Relaxed point defects in SnGeHf2Pt2 (I-42d)

Each is one defect in a periodic cell, named by the atoms that it adds and removes. Nearby atoms may have rearranged, and its site needn't be the most stable one. Unless it was free, the lattice is the bulk crystal's, which may come from another functional.

Hf in place of one Pt atom (Ge10Hf21Pt19Sn10, charge -4), loosely relaxed in r2SCAN+rVV10:
60
Lattice="9.3394 3.1131 -6.2205 -3.1131 9.3394 -6.2205 9.3394 3.1131 6.2205" pbc="T T T"
Sn 6.232 9.334 -9.327
Ge 9.4 12.381 -9.256
Hf 6.12 12.397 -9.228
Pt 4.686 7.727 -7.765
Pt 7.763 10.891 -7.701
Pt 10.936 13.944 -7.718
Hf 0.086 9.264 -6.325
Sn 9.389 3.159 -6.174
Hf 3.145 6.223 -6.223
Ge 6.247 6.215 -6.215
Hf 9.35 6.237 -6.222
Sn 3.124 9.34 -6.225
Hf 6.212 9.332 -6.188
Sn 9.344 9.302 -6.202
Hf 9.333 12.432 -6.228
Ge 12.446 12.407 -6.224
Pt 4.746 4.659 -4.675
Pt 1.574 7.719 -4.671
Pt 4.709 10.903 -4.661
Pt 10.95 10.875 -4.671
Pt 13.925 13.951 -4.698
Pt 7.694 7.795 -4.642
Hf 11.086 4.569 -4.54
Hf 3.128 3.107 -3.074
Ge 6.239 3.11 -3.129
Hf 0.016 6.244 -3.109
Sn 3.152 6.2 -3.108
Hf 6.247 6.216 -3.108
Sn 9.374 6.152 -3.134
Hf 12.449 6.365 -3.111
Hf 3.103 9.327 -3.095
Ge 6.191 9.329 -3.119
Hf 9.33 9.296 -3.092
Ge 12.453 9.366 -3.093
Hf 15.584 9.355 -3.092
Sn 9.336 12.426 -3.133
Hf 12.463 12.424 -3.135
Pt 4.728 1.594 -1.629
Pt 1.565 4.633 -1.586
Pt 4.665 7.839 -1.557
Pt 17.111 7.836 -1.578
Pt 7.749 10.798 -1.606
Pt 7.725 4.619 -1.489
Pt 10.886 7.883 -1.501
Hf 6.156 3.117 0.003
Ge 9.313 3.114 0.025
Hf 3.117 6.19 0.005
Hf 9.337 6.233 -0.009
Sn 12.461 6.218 0.006
Hf 15.598 6.218 0.002
Sn 6.226 6.267 0.012
Ge 9.335 9.345 0.01
Hf 6.223 9.358 -0.019
Ge 3.051 3.017 0.054
Pt 4.659 4.741 1.568
Pt 10.838 4.673 1.559
Pt 7.855 7.793 1.562
Sn 6.209 3.107 3.115
Hf 9.33 3.114 3.116
Ge 9.348 6.234 3.112

Hf in place of one Pt atom (Ge10Hf21Pt19Sn10, charge -1, atomic moments summing to 0.9 μB), loosely relaxed in r2SCAN+rVV10:
60
Lattice="9.3394 3.1131 -6.2205 -3.1131 9.3394 -6.2205 9.3394 3.1131 6.2205" pbc="T T T"
Sn 6.226 9.323 -9.337
Hf 6.006 12.36 -9.258
Ge 9.558 12.263 -9.15
Pt 4.681 7.73 -7.769
Pt 7.738 10.924 -7.739
Pt 10.948 13.993 -7.723
Hf 0.031 9.227 -6.394
Hf 3.137 6.226 -6.228
Ge 6.244 6.212 -6.215
Hf 9.376 6.184 -6.209
Sn 3.112 9.346 -6.223
Hf 6.222 9.33 -6.2
Sn 9.333 9.311 -6.219
Hf 9.346 12.442 -6.229
Ge 12.44 12.421 -6.229
Sn 9.406 3.149 -6.146
Pt 4.734 4.665 -4.661
Pt 1.548 7.722 -4.707
Pt 7.725 7.769 -4.662
Pt 4.711 10.902 -4.674
Pt 10.944 10.873 -4.676
Pt 13.9 13.953 -4.688
Hf 11.213 4.445 -4.396
Sn 9.326 12.437 -3.164
Hf 3.105 3.113 -3.099
Ge 6.182 3.113 -3.12
Hf 0.016 6.207 -3.103
Sn 3.126 6.211 -3.111
Hf 6.229 6.231 -3.119
Sn 9.385 6.171 -3.139
Hf 3.128 9.333 -3.094
Ge 6.202 9.321 -3.139
Hf 9.323 9.31 -3.103
Ge 12.457 9.386 -3.103
Hf 15.593 9.352 -3.084
Hf 12.445 12.428 -3.123
Hf 12.516 6.451 -3.043
Pt 4.687 1.609 -1.604
Pt 1.559 4.612 -1.561
Pt 4.662 7.838 -1.568
Pt 17.135 7.838 -1.555
Pt 7.744 10.801 -1.62
Pt 7.727 4.641 -1.518
Pt 10.871 7.89 -1.508
Hf 6.188 3.133 -0.012
Ge 9.321 3.12 0.011
Hf 3.117 6.213 0
Hf 9.327 6.245 -0.001
Sn 12.449 6.224 0.015
Hf 15.591 6.233 0.005
Sn 6.228 6.278 0.005
Ge 9.319 9.335 0.012
Hf 6.209 9.358 -0.028
Ge 3.062 3.048 0.076
Pt 10.826 4.672 1.548
Pt 4.668 4.745 1.557
Pt 7.847 7.798 1.563
Sn 6.234 3.119 3.106
Hf 9.324 3.113 3.105
Ge 9.342 6.22 3.113

Hf in place of one Pt atom (Ge10Hf21Pt19Sn10, charge -3, atomic moments summing to 0.8 μB), loosely relaxed in r2SCAN+rVV10:
60
Lattice="9.3394 3.1131 -6.2205 -3.1131 9.3394 -6.2205 9.3394 3.1131 6.2205" pbc="T T T"
Sn 6.23 9.33 -9.325
Hf 6.189 12.432 -9.292
Ge 9.365 12.406 -9.3
Pt 4.677 7.72 -7.77
Pt 7.768 10.907 -7.719
Pt 10.953 13.939 -7.71
Hf 3.14 6.218 -6.218
Ge 6.233 6.213 -6.214
Hf 9.342 6.227 -6.226
Sn -3.091 9.331 -6.207
Hf 0.036 9.285 -6.245
Sn 3.119 9.333 -6.22
Hf 6.214 9.33 -6.194
Sn 9.339 9.314 -6.207
Ge 6.213 12.442 -6.201
Hf 9.34 12.438 -6.241
Ge 12.454 12.416 -6.211
Pt 4.736 4.654 -4.654
Pt 1.559 7.729 -4.659
Pt 4.721 10.894 -4.656
Pt 10.951 10.882 -4.668
Pt 13.927 13.96 -4.676
Hf 11.033 4.652 -4.616
Pt 7.689 7.799 -4.645
Hf 3.119 3.101 -3.08
Ge 6.23 3.098 -3.114
Hf 0.003 6.242 -3.113
Sn 3.143 6.208 -3.104
Hf 6.237 6.219 -3.108
Sn 9.34 6.21 -3.1
Hf 12.495 6.293 -3.074
Hf 3.102 9.326 -3.091
Ge 6.202 9.328 -3.109
Hf 9.343 9.304 -3.099
Ge 12.451 9.341 -3.097
Hf 15.579 9.346 -3.093
Hf 6.224 12.448 -3.104
Sn 9.334 12.429 -3.122
Hf 12.458 12.423 -3.127
Pt 4.714 1.594 -1.608
Pt 1.559 4.643 -1.594
Pt 17.109 7.835 -1.578
Pt 7.768 10.789 -1.603
Pt 7.742 4.606 -1.509
Pt 4.669 7.834 -1.55
Pt 10.888 7.872 -1.496
Ge 3.098 3.093 0.002
Hf 6.186 3.107 0.002
Hf 3.117 6.204 0.012
Sn 6.236 6.247 0.006
Hf 9.341 6.222 0.002
Sn 12.464 6.212 0.016
Hf 15.596 6.226 0.019
Hf 6.225 9.345 -0.01
Ge 9.337 9.33 0.015
Pt 4.661 4.725 1.56
Pt 10.84 4.662 1.558
Pt 7.851 7.782 1.562
Sn 6.224 3.102 3.118
Ge 9.346 6.224 3.109

Pt in place of one Hf atom (Ge10Hf19Pt21Sn10, charge -1, atomic moments summing to 0.8 μB), loosely relaxed in r2SCAN+rVV10:
60
Lattice="9.3394 3.1131 -6.2205 -3.1131 9.3394 -6.2205 9.3394 3.1131 6.2205" pbc="T T T"
Sn 6.228 9.484 -9.325
Ge 9.263 12.448 -9.317
Pt 4.67 7.73 -7.784
Pt 10.913 13.957 -7.77
Pt 7.851 10.914 -7.713
Ge 6.257 12.431 -6.283
Ge 12.431 12.418 -6.254
Ge 6.213 6.247 -6.23
Hf 9.286 6.225 -6.226
Sn 3.135 9.337 -6.214
Sn 9.349 9.325 -6.21
Hf 12.446 9.33 -6.207
Hf 0.037 9.35 -6.198
Hf 6.236 9.368 -6.229
Hf 9.336 12.457 -6.239
Pt 13.884 13.905 -4.784
Pt 4.684 4.684 -4.684
Pt 11.002 4.718 -4.731
Pt 1.511 7.786 -4.669
Pt 7.722 7.803 -4.654
Pt 10.951 10.88 -4.655
Pt 4.727 10.893 -4.649
Pt 8.51 3.825 -3.848
Hf 6.239 6.203 -3.161
Hf 3.108 3.12 -3.098
Ge 6.181 3.108 -3.15
Hf -0.016 6.249 -3.11
Sn 3.098 6.223 -3.108
Sn 9.37 6.241 -3.122
Hf 12.478 6.192 -3.118
Hf 3.103 9.334 -3.094
Ge 6.216 9.335 -3.107
Hf 9.326 9.343 -3.088
Ge 12.452 9.327 -3.11
Hf 15.565 9.372 -3.102
Hf 12.483 12.419 -3.14
Sn 9.354 12.454 -3.107
Pt 4.671 7.813 -1.569
Pt 17.124 7.849 -1.589
Pt 4.699 1.623 -1.548
Pt 1.557 4.6 -1.544
Pt 10.892 7.823 -1.549
Pt 7.79 10.843 -1.547
Pt 7.764 4.666 -1.445
Ge 3.132 3.126 -0.008
Hf 6.27 3.124 0.028
Sn 6.21 6.242 0.016
Hf 9.332 6.201 0.049
Sn 12.449 6.211 0.001
Hf 15.572 6.285 0.003
Hf 6.223 9.313 -0.005
Ge 9.336 9.33 0.021
Hf 12.435 9.339 -0.029
Sn 6.248 12.458 -0.042
Pt 4.614 4.67 1.563
Pt 10.851 4.673 1.576
Pt 7.83 7.79 1.571
Sn 6.23 3.113 3.117
Hf 9.339 3.123 3.08
Ge 9.343 6.238 3.115

Pt in place of one Hf atom (Ge10Hf19Pt21Sn10, charge -3, atomic moments summing to 0.8 μB), relaxed in r2SCAN+rVV10:
60
Lattice="9.3394 3.1131 -6.2205 -3.1131 9.3394 -6.2205 9.3394 3.1131 6.2205" pbc="T T T"
Sn 6.215 9.512 -9.336
Ge 9.236 12.462 -9.325
Pt 4.679 7.737 -7.785
Pt 10.905 13.956 -7.78
Pt 7.851 10.908 -7.706
Ge 6.257 12.442 -6.289
Ge 12.42 12.409 -6.27
Ge 6.224 6.244 -6.224
Hf 9.318 6.204 -6.208
Hf 0.011 9.328 -6.21
Sn 3.123 9.342 -6.214
Sn 9.347 9.314 -6.21
Hf 12.45 9.331 -6.214
Hf 6.235 9.367 -6.224
Hf 9.337 12.456 -6.239
Pt 11.044 4.737 -4.756
Pt 13.854 13.862 -4.817
Pt 4.686 4.683 -4.68
Pt 1.512 7.785 -4.664
Pt 7.726 7.799 -4.654
Pt 10.95 10.873 -4.663
Pt 4.726 10.893 -4.647
Pt 8.377 3.898 -3.862
Ge 6.17 3.03 -3.174
Hf 3.122 3.12 -3.093
Sn 3.109 6.221 -3.112
Hf 6.282 6.162 -3.14
Sn 9.403 6.212 -3.107
Hf 12.467 6.214 -3.119
Hf -0.017 6.26 -3.11
Hf 3.096 9.334 -3.098
Ge 6.218 9.321 -3.113
Hf 9.337 9.322 -3.094
Ge 12.459 9.337 -3.109
Hf 15.574 9.381 -3.097
Sn 9.354 12.446 -3.11
Hf 12.465 12.43 -3.131
Pt 1.559 4.607 -1.551
Pt 4.669 7.813 -1.578
Pt 17.135 7.849 -1.59
Pt 7.797 10.831 -1.572
Pt 4.678 1.611 -1.537
Pt 10.913 7.846 -1.537
Pt 7.763 4.698 -1.369
Ge 3.132 3.126 -0.013
Hf 6.256 3.126 0.01
Hf 9.346 6.225 0.049
Sn 12.46 6.214 0.001
Sn 6.202 6.265 0.027
Hf 15.586 6.268 0.008
Hf 6.232 9.329 -0.028
Ge 9.343 9.332 0.014
Hf 12.452 9.35 -0.017
Sn 6.243 12.428 0.004
Pt 4.617 4.684 1.562
Pt 10.858 4.676 1.582
Pt 7.83 7.805 1.579
Sn 6.227 3.119 3.113
Hf 9.342 3.117 3.091
Ge 9.347 6.242 3.117

Sn in place of one Pt atom (Ge10Hf20Pt19Sn11, charge -2), loosely relaxed in r2SCAN+rVV10:
60
Lattice="9.3394 3.1131 -6.2205 -3.1131 9.3394 -6.2205 9.3394 3.1131 6.2205" pbc="T T T"
Sn 6.238 9.258 -9.366
Ge 9.583 12.293 -9.179
Hf 5.768 12.098 -8.953
Pt 4.671 7.725 -7.775
Pt 10.925 13.96 -7.782
Pt 7.79 10.879 -7.736
Ge 12.427 12.422 -6.272
Ge 6.257 6.226 -6.233
Hf 6.226 9.323 -6.201
Sn 9.365 9.291 -6.215
Sn 3.113 9.368 -6.244
Hf -0.034 9.559 -6.168
Hf 9.339 12.447 -6.247
Hf 9.588 6.135 -6.147
Pt 4.693 4.679 -4.706
Pt 1.511 7.787 -4.719
Pt 7.723 7.791 -4.677
Pt 4.769 10.921 -4.661
Pt 10.944 10.914 -4.68
Pt 13.882 13.934 -4.739
Sn 10.662 4.101 -4.158
Hf 12.39 6.198 -3.38
Ge 6.111 3.134 -3.165
Sn 3.12 6.248 -3.153
Hf 6.215 6.237 -3.155
Hf 3.147 9.373 -3.157
Hf 3.092 3.117 -3.119
Hf 0.019 6.226 -3.143
Sn 9.285 6.245 -3.109
Ge 12.45 9.348 -3.133
Hf 15.587 9.348 -3.095
Ge 6.253 9.354 -3.126
Hf 9.349 9.355 -3.126
Hf 12.451 12.431 -3.138
Sn 9.34 12.464 -3.122
Pt 4.719 1.632 -1.651
Pt 1.572 4.653 -1.623
Pt 10.903 7.839 -1.606
Pt 4.67 7.864 -1.606
Pt 17.143 7.869 -1.57
Pt 7.803 10.864 -1.564
Pt 7.688 4.683 -1.497
Sn 12.455 6.225 -0.085
Ge 3.131 3.118 0.003
Hf 6.17 3.12 0.014
Hf 3.113 6.234 -0.014
Hf 15.562 6.247 -0.016
Sn 6.206 6.301 0.002
Hf 9.342 6.252 -0.028
Hf 12.439 9.341 -0.049
Hf 6.232 9.355 -0.044
Ge 9.349 9.371 -0.032
Sn 6.16 12.424 -0.049
Ge 9.336 3.134 0.062
Pt 10.848 4.688 1.507
Pt 7.871 7.794 1.534
Pt 4.663 4.764 1.551
Sn 6.222 3.131 3.102
Hf 9.373 3.156 3.1
Ge 9.35 6.234 3.099

Sn in place of one Pt atom (Ge10Hf20Pt19Sn11, charge -4), loosely relaxed in r2SCAN+rVV10:
60
Lattice="9.3394 3.1131 -6.2205 -3.1131 9.3394 -6.2205 9.3394 3.1131 6.2205" pbc="T T T"
Sn 6.231 9.269 -9.361
Hf 5.758 12.122 -8.977
Ge 9.735 12.098 -8.989
Pt 4.651 7.726 -7.789
Pt 7.717 10.855 -7.679
Pt 10.963 14.01 -7.742
Sn 3.077 9.369 -6.258
Ge 12.436 12.437 -6.269
Ge 6.267 6.236 -6.239
Hf 6.182 9.313 -6.196
Sn 9.344 9.266 -6.212
Hf -0.064 9.614 -6.168
Hf 9.356 12.433 -6.241
Hf 9.664 6.09 -6.123
Pt 1.506 7.774 -4.782
Pt 4.697 4.689 -4.711
Pt 7.689 7.796 -4.669
Pt 4.73 10.919 -4.668
Pt 10.943 10.91 -4.684
Pt 13.897 13.946 -4.747
Sn 10.854 3.997 -4.006
Hf 12.391 6.179 -3.402
Ge 6.115 3.14 -3.174
Sn 3.11 6.265 -3.174
Hf 12.45 12.441 -3.153
Hf 3.092 3.129 -3.14
Hf 0.021 6.23 -3.126
Hf 6.219 6.236 -3.143
Sn 9.306 6.222 -3.143
Hf 9.339 9.334 -3.133
Ge 12.438 9.335 -3.139
Hf 3.132 9.364 -3.136
Ge 6.235 9.355 -3.134
Hf 15.581 9.363 -3.105
Sn 9.327 12.462 -3.126
Pt 4.718 1.64 -1.682
Pt 1.573 4.658 -1.638
Pt 4.669 7.865 -1.599
Pt 10.886 7.852 -1.592
Pt 17.136 7.887 -1.586
Pt 7.78 10.848 -1.608
Pt 7.678 4.682 -1.488
Sn 12.449 6.233 -0.093
Hf 12.436 9.34 -0.061
Hf 6.227 9.38 -0.053
Ge 9.339 9.394 -0.054
Ge 3.133 3.133 -0.035
Hf 6.145 3.121 0.011
Hf 3.096 6.24 -0.032
Sn 6.201 6.313 0
Hf 9.328 6.263 -0.045
Hf 15.595 6.275 -0.018
Ge 9.321 3.131 0.065
Pt 10.837 4.689 1.497
Pt 4.655 4.787 1.538
Pt 7.864 7.811 1.522
Sn 6.204 3.153 3.098
Hf 9.343 3.15 3.09
Ge 9.348 6.239 3.09
Sn 9.334 3.134 6.187

Sn in place of one Pt atom (Ge10Hf20Pt19Sn11, charge -6), relaxed in r2SCAN+rVV10:
60
Lattice="9.3394 3.1131 -6.2205 -3.1131 9.3394 -6.2205 9.3394 3.1131 6.2205" pbc="T T T"
Ge 9.166 12.549 -9.513
Sn 6.198 9.327 -9.295
Pt 1.651 10.71 -7.878
Pt 4.676 7.666 -7.743
Pt 7.716 10.901 -7.705
Pt 10.856 13.946 -7.72
Hf 0.101 9.01 -6.354
Hf 3.093 6.197 -6.188
Ge 6.195 6.186 -6.159
Sn 3.135 9.257 -6.182
Hf 6.178 9.305 -6.159
Sn 9.29 9.263 -6.192
Ge 6.165 12.417 -6.188
Hf 9.26 12.431 -6.237
Ge 12.404 12.502 -6.186
Sn 9.517 3.19 -6.069
Hf 9.315 6.134 -6.065
Hf 12.382 9.543 -6.113
Pt 13.951 13.982 -4.651
Pt 4.709 4.626 -4.643
Pt 1.514 7.705 -4.596
Pt 7.612 7.771 -4.588
Pt 4.681 10.87 -4.611
Pt 10.812 10.92 -4.599
Hf 9.491 3.223 -3.179
Ge 6.264 3.04 -3.116
Hf 12.28 6.099 -3.124
Hf -0.054 6.246 -3.07
Sn 3.082 6.181 -3.063
Sn 9.333 6.164 -3.128
Hf 3.024 9.318 -3.061
Ge 6.14 9.306 -3.1
Hf 9.298 9.276 -3.081
Ge 12.422 9.259 -3.056
Hf 12.467 12.336 -3.15
Sn 9.23 12.396 -3.112
Hf 3.14 3.007 -3.023
Hf 6.166 6.172 -3.025
Hf 15.56 9.294 -3.049
Pt 1.419 4.584 -1.58
Pt 7.668 10.738 -1.604
Pt 7.759 4.57 -1.507
Pt 10.846 7.837 -1.468
Pt 17.093 7.802 -1.506
Pt 4.64 7.893 -1.523
Ge 4.012 4.381 -0.914
Hf 6.148 3.019 -0.055
Hf 9.304 6.189 0.015
Sn 12.422 6.201 0.05
Hf 15.587 6.205 0.046
Hf 6.2 9.342 0.04
Ge 9.29 9.255 0.044
Sn 6.207 6.22 0.071
Sn 2.702 2.279 0.406
Pt 10.763 4.647 1.584
Pt 7.828 7.742 1.613
Pt 4.592 4.69 1.691
Sn 6.154 3.086 3.135
Hf 9.27 3.095 3.174
Ge 9.311 6.202 3.158

Sn in place of one Pt atom (Ge10Hf20Pt19Sn11, charge -1, atomic moments summing to 0.6 μB), loosely relaxed in r2SCAN+rVV10:
60
Lattice="9.3394 3.1131 -6.2205 -3.1131 9.3394 -6.2205 9.3394 3.1131 6.2205" pbc="T T T"
Sn 6.239 9.254 -9.369
Ge 9.571 12.257 -9.18
Hf 5.774 12.093 -8.949
Pt 4.667 7.723 -7.785
Pt 10.904 13.96 -7.815
Pt 7.793 10.873 -7.733
Ge 12.424 12.43 -6.274
Hf 9.564 6.146 -6.159
Ge 6.252 6.227 -6.234
Hf 6.22 9.321 -6.207
Sn 9.369 9.292 -6.214
Sn 3.113 9.363 -6.243
Hf -0.044 9.51 -6.193
Hf 9.34 12.448 -6.246
Pt 4.699 4.674 -4.707
Pt 1.514 7.787 -4.717
Pt 7.72 7.796 -4.683
Pt 4.757 10.922 -4.668
Pt 10.948 10.918 -4.68
Pt 13.885 13.939 -4.739
Sn 10.689 4.126 -4.134
Hf 12.391 6.226 -3.337
Ge 6.109 3.132 -3.161
Sn 3.122 6.245 -3.15
Hf 6.212 6.244 -3.158
Hf 3.155 9.369 -3.151
Hf 3.096 3.117 -3.127
Hf 0.019 6.214 -3.142
Sn 9.283 6.274 -3.105
Hf 15.589 9.34 -3.093
Ge 6.248 9.353 -3.129
Hf 9.349 9.362 -3.124
Ge 12.453 9.351 -3.14
Hf 12.448 12.44 -3.131
Sn 9.339 12.467 -3.123
Pt 4.699 1.634 -1.617
Pt 1.574 4.645 -1.618
Pt 10.906 7.846 -1.601
Pt 4.669 7.864 -1.598
Pt 17.151 7.867 -1.554
Pt 7.802 10.864 -1.563
Pt 7.698 4.693 -1.516
Sn 12.452 6.223 -0.081
Ge 3.12 3.144 -0.011
Hf 6.193 3.133 -0.004
Hf 3.117 6.241 -0.013
Hf 15.558 6.237 -0.025
Sn 6.208 6.297 -0.002
Hf 9.341 6.252 -0.023
Hf 12.446 9.342 -0.048
Hf 6.233 9.351 -0.043
Ge 9.349 9.365 -0.027
Sn 6.175 12.416 -0.042
Ge 9.341 3.132 0.061
Pt 10.846 4.685 1.512
Pt 4.665 4.751 1.541
Pt 7.868 7.787 1.535
Sn 6.228 3.134 3.1
Hf 9.366 3.153 3.094
Ge 9.352 6.231 3.102

Sn in place of one Pt atom (Ge10Hf20Pt19Sn11, charge -3, atomic moments summing to 0.7 μB), loosely relaxed in r2SCAN+rVV10:
60
Lattice="9.3394 3.1131 -6.2205 -3.1131 9.3394 -6.2205 9.3394 3.1131 6.2205" pbc="T T T"
Sn 6.238 9.258 -9.362
Ge 9.595 12.274 -9.147
Hf 5.758 12.091 -8.942
Pt 4.666 7.722 -7.776
Pt 10.939 13.971 -7.767
Pt 7.777 10.871 -7.714
Ge 12.432 12.426 -6.272
Ge 6.268 6.227 -6.233
Hf 6.214 9.318 -6.201
Sn 9.361 9.277 -6.213
Sn 3.098 9.366 -6.248
Hf -0.055 9.602 -6.154
Hf 9.349 12.442 -6.245
Hf 9.641 6.111 -6.136
Pt 4.699 4.681 -4.705
Pt 1.507 7.788 -4.732
Pt 7.712 7.788 -4.676
Pt 4.757 10.918 -4.664
Pt 10.948 10.913 -4.683
Pt 13.89 13.934 -4.742
Sn 10.673 4.083 -4.126
Hf 12.385 6.168 -3.409
Ge 6.116 3.133 -3.167
Sn 3.117 6.257 -3.161
Hf 3.095 3.121 -3.123
Hf 0.016 6.238 -3.141
Hf 6.218 6.235 -3.147
Sn 9.289 6.259 -3.102
Ge 6.247 9.35 -3.131
Hf 9.354 9.344 -3.131
Ge 12.447 9.336 -3.13
Hf 3.138 9.371 -3.149
Hf 15.586 9.352 -3.097
Hf 12.454 12.433 -3.14
Sn 9.337 12.461 -3.118
Pt 4.722 1.633 -1.662
Pt 1.57 4.665 -1.64
Pt 10.901 7.848 -1.589
Pt 4.667 7.863 -1.602
Pt 17.142 7.878 -1.576
Pt 7.798 10.843 -1.588
Pt 7.688 4.685 -1.489
Sn 12.457 6.227 -0.089
Sn 6.177 12.421 -0.071
Ge 3.132 3.132 -0.025
Hf 6.161 3.119 0.013
Hf 3.109 6.229 -0.017
Sn 6.202 6.304 0.004
Hf 9.337 6.259 -0.029
Hf 15.576 6.252 -0.017
Hf 12.441 9.342 -0.046
Hf 6.23 9.359 -0.048
Ge 9.348 9.384 -0.039
Ge 9.336 3.134 0.069
Pt 10.848 4.689 1.505
Pt 7.869 7.8 1.531
Pt 4.663 4.767 1.553
Sn 6.218 3.137 3.104
Hf 9.363 3.152 3.094
Ge 9.351 6.24 3.098

Ge in place of one Pt atom (Ge11Hf20Pt19Sn10, charge -2), relaxed in r2SCAN+rVV10:
60
Lattice="9.3394 3.1131 -6.2205 -3.1131 9.3394 -6.2205 9.3394 3.1131 6.2205" pbc="T T T"
Sn 6.228 9.272 -9.351
Ge 9.469 12.391 -9.267
Hf 5.926 12.216 -9.09
Pt 4.666 7.72 -7.771
Pt 7.787 10.898 -7.75
Pt 10.912 13.951 -7.791
Ge 12.426 12.431 -6.261
Hf 9.332 12.451 -6.255
Ge 6.253 6.226 -6.227
Hf 6.23 9.321 -6.197
Sn 9.356 9.292 -6.221
Sn 3.108 9.363 -6.241
Sn 15.516 15.546 -6.223
Hf 9.615 6.116 -6.134
Hf -0.066 9.623 -6.097
Pt 4.694 4.675 -4.699
Pt 1.492 7.802 -4.708
Pt 7.733 7.782 -4.666
Pt 4.768 10.917 -4.655
Pt 10.937 10.912 -4.68
Pt 13.897 13.944 -4.718
Ge 10.638 4.192 -4.262
Hf 12.369 6.111 -3.43
Hf 6.218 6.227 -3.152
Sn 3.113 6.252 -3.152
Hf 3.099 3.116 -3.121
Ge 6.154 3.123 -3.148
Hf 0.007 6.24 -3.147
Sn 9.305 6.2 -3.126
Hf 9.348 9.348 -3.115
Ge 12.446 9.325 -3.128
Hf 15.586 9.342 -3.087
Hf 3.132 9.366 -3.146
Ge 6.249 9.351 -3.115
Hf 12.446 12.429 -3.136
Sn 9.341 12.459 -3.098
Pt 4.719 1.637 -1.633
Pt 1.57 4.655 -1.623
Pt 10.895 7.816 -1.611
Pt 4.671 7.858 -1.593
Pt 17.149 7.861 -1.55
Pt 7.714 4.653 -1.51
Pt 7.797 10.867 -1.541
Sn 12.457 6.222 -0.084
Ge 3.158 3.146 -0.033
Hf 6.193 3.118 0.016
Ge 9.336 3.122 0.043
Hf 3.113 6.236 -0.006
Hf 9.349 6.233 -0.022
Hf 15.559 6.239 -0.005
Sn 6.216 6.277 0
Hf 6.237 9.346 -0.027
Hf 12.423 9.337 -0.046
Ge 9.348 9.363 -0.03
Pt 10.852 4.679 1.52
Pt 7.867 7.782 1.54
Pt 4.656 4.744 1.554
Sn 6.221 3.129 3.113
Hf 9.375 3.154 3.115
Ge 9.35 6.233 3.109

Ge in place of one Pt atom (Ge11Hf20Pt19Sn10, charge -4), relaxed in r2SCAN+rVV10:
60
Lattice="9.3394 3.1131 -6.2205 -3.1131 9.3394 -6.2205 9.3394 3.1131 6.2205" pbc="T T T"
Sn 6.228 9.282 -9.345
Ge 9.492 12.378 -9.23
Hf 5.918 12.216 -9.08
Pt 4.659 7.725 -7.776
Pt 7.777 10.885 -7.718
Pt 10.951 13.957 -7.747
Hf 9.347 12.441 -6.25
Ge 12.437 12.43 -6.253
Ge 6.28 6.228 -6.23
Hf 6.206 9.318 -6.201
Sn 9.349 9.259 -6.217
Sn 3.073 9.356 -6.245
Hf 9.734 6.047 -6.085
Hf -0.11 9.727 -6.036
Pt 4.714 4.678 -4.697
Pt 1.503 7.782 -4.717
Pt 7.696 7.795 -4.668
Pt 4.736 10.907 -4.662
Pt 10.942 10.907 -4.686
Pt 13.905 13.942 -4.715
Ge 10.636 4.172 -4.21
Hf 12.34 6.037 -3.518
Sn 3.12 6.252 -3.159
Hf 3.106 3.118 -3.136
Ge 6.169 3.118 -3.148
Hf 6.232 6.228 -3.136
Hf 0.006 6.258 -3.144
Sn 9.312 6.261 -3.099
Ge 6.229 9.342 -3.125
Hf 9.354 9.333 -3.123
Ge 12.439 9.303 -3.119
Hf 3.117 9.357 -3.132
Hf 15.579 9.352 -3.088
Hf 12.447 12.43 -3.14
Sn 9.332 12.45 -3.087
Pt 4.724 1.634 -1.653
Pt 1.564 4.667 -1.65
Pt 4.664 7.852 -1.584
Pt 10.892 7.858 -1.555
Pt 17.135 7.873 -1.576
Pt 7.786 10.812 -1.603
Pt 7.708 4.652 -1.491
Ge 3.177 3.189 -0.097
Sn 12.464 6.228 -0.099
Sn 6.209 12.417 -0.077
Hf 6.177 3.115 0.016
Hf 3.105 6.226 -0.009
Hf 9.341 6.25 -0.021
Hf 15.588 6.247 -0.007
Sn 6.212 6.282 0.008
Hf 12.443 9.339 -0.035
Hf 6.231 9.356 -0.037
Ge 9.343 9.393 -0.035
Ge 9.332 3.119 0.051
Pt 10.854 4.683 1.516
Pt 7.859 7.795 1.539
Pt 4.656 4.753 1.559
Sn 6.199 3.134 3.115
Hf 9.349 3.138 3.091
Ge 9.348 6.237 3.112

Ge in place of one Pt atom (Ge11Hf20Pt19Sn10, charge -6), relaxed in r2SCAN+rVV10:
60
Lattice="9.3394 3.1131 -6.2205 -3.1131 9.3394 -6.2205 9.3394 3.1131 6.2205" pbc="T T T"
Sn 6.24 9.314 -9.329
Hf 6.055 12.325 -9.183
Ge 9.467 12.368 -9.24
Pt 4.684 7.733 -7.782
Pt 7.775 10.915 -7.707
Pt 10.987 13.92 -7.694
Hf 9.395 6.229 -6.253
Ge 6.252 6.215 -6.237
Hf 6.215 9.321 -6.197
Sn 9.353 9.315 -6.222
Hf 12.444 9.33 -6.219
Sn 3.051 9.35 -6.234
Ge 12.468 12.414 -6.224
Hf 9.358 12.45 -6.229
Hf -0.045 9.809 -5.767
Pt 4.747 4.653 -4.693
Pt 1.552 7.715 -4.695
Pt 7.713 7.775 -4.675
Pt 4.746 10.892 -4.672
Pt 10.956 10.905 -4.668
Pt 13.936 13.959 -4.694
Ge 10.333 4.538 -4.532
Hf 12.41 5.755 -3.576
Hf 0.004 6.271 -3.151
Hf 3.126 3.114 -3.127
Ge 6.208 3.103 -3.132
Sn 3.156 6.228 -3.149
Hf 6.245 6.214 -3.127
Hf 3.116 9.344 -3.134
Ge 6.218 9.318 -3.133
Hf 9.377 9.325 -3.125
Ge 12.444 9.275 -3.1
Hf 15.563 9.337 -3.101
Hf 12.457 12.435 -3.126
Hf 6.232 12.453 -3.146
Sn 9.356 6.315 -2.993
Sn 9.336 12.439 -3.036
Pt 4.719 1.633 -1.653
Pt 1.549 4.677 -1.665
Pt 7.77 10.749 -1.653
Pt 4.679 7.833 -1.571
Pt 17.123 7.842 -1.599
Pt 7.719 4.619 -1.492
Pt 10.888 7.904 -1.48
Ge 3.134 3.201 -0.096
Sn 12.473 6.225 -0.106
Sn 6.272 12.358 -0.132
Hf 6.149 3.087 0.041
Ge 9.334 3.116 0.03
Hf 9.348 6.239 0.015
Hf 15.612 6.22 -0.01
Sn 6.217 6.252 0.015
Hf 6.239 9.335 -0.023
Hf 12.484 9.342 -0.025
Ge 9.336 9.416 -0.019
Pt 10.864 4.678 1.54
Pt 4.63 4.759 1.564
Pt 7.855 7.786 1.55
Sn 6.163 3.1 3.093
Ge 9.354 6.236 3.086
